Relaxed structures: Fm-3m AgBr(100) on Fm-3m GeTe(100)

1 cell of AgBr(100) on 1 of GeTe(100), with [01-1] along [011]; the film is strained by +3.6% and +3.6% in the plane and −3.0% along its normal. The learned potential PET-MAD placed the film on the substrate, for up to three pairs of terminations. DFT then relaxed up to 6 Å on each side of the interface, with the rest of the substrate held and the rest of the film rigid, and the same atoms of each slab alone.

The interface (8 Ag, 8 Br, 8 Ge and 8 Te atoms), relaxed in r2SCAN+rVV10:
32
Lattice="4.2036 0 0 0 4.2036 0 0 0 57.6" pbc="T T F"
Te 0.001 4.084 7.114
Ge 2.103 2.269 7.286
Ge 4.2 0.091 9.948
Te 2.103 2.001 10.067
Te 0 0 13.09
Ge 2.102 2.102 13.09
Ge 0 0 16.062
Te 2.102 2.102 16.062
Te 0 0 19.035
Ge 2.102 2.102 19.035
Ge 0 0 22.007
Te 2.102 2.102 22.007
Ge 2.103 2.219 25.048
Te 0.003 4.15 25.001
Ge 0.007 0.101 27.824
Te 2.105 2.007 27.98
Ag 2.125 2.164 30.811
Br 0.017 0.008 30.915
Br 2.125 2.089 33.623
Ag 0.028 4.197 33.649
Ag 2.122 2.077 36.409
Br 0.02 4.179 36.409
Br 2.122 2.077 39.194
Ag 0.02 4.179 39.194
Ag 2.122 2.077 41.979
Br 0.02 4.179 41.979
Br 2.122 2.077 44.764
Ag 0.02 4.179 44.764
Br 0.027 4.191 47.497
Ag 2.138 2.091 47.655
Ag 0.028 4.19 50.224
Br 2.122 2.089 50.451

The strained slab of Fm-3m AgBr(100) alone (8 Ag and 8 Br atoms), relaxed in r2SCAN+rVV10:
16
Lattice="4.2036 0 0 0 4.2036 0 0 0 33.6" pbc="T T F"
Br 0.003 0.58 6.944
Ag 2.102 3.162 7.488
Ag 0.018 4.083 9.695
Br 2.119 1.963 9.903
Ag 2.115 2.053 12.623
Br 0.013 4.155 12.623
Br 2.115 2.053 15.408
Ag 0.013 4.155 15.408
Ag 2.115 2.053 18.193
Br 0.013 4.155 18.193
Br 2.115 2.053 20.977
Ag 0.013 4.155 20.977
Br 0.019 4.167 23.711
Ag 2.131 2.067 23.869
Ag 0.02 4.167 26.437
Br 2.115 2.065 26.665
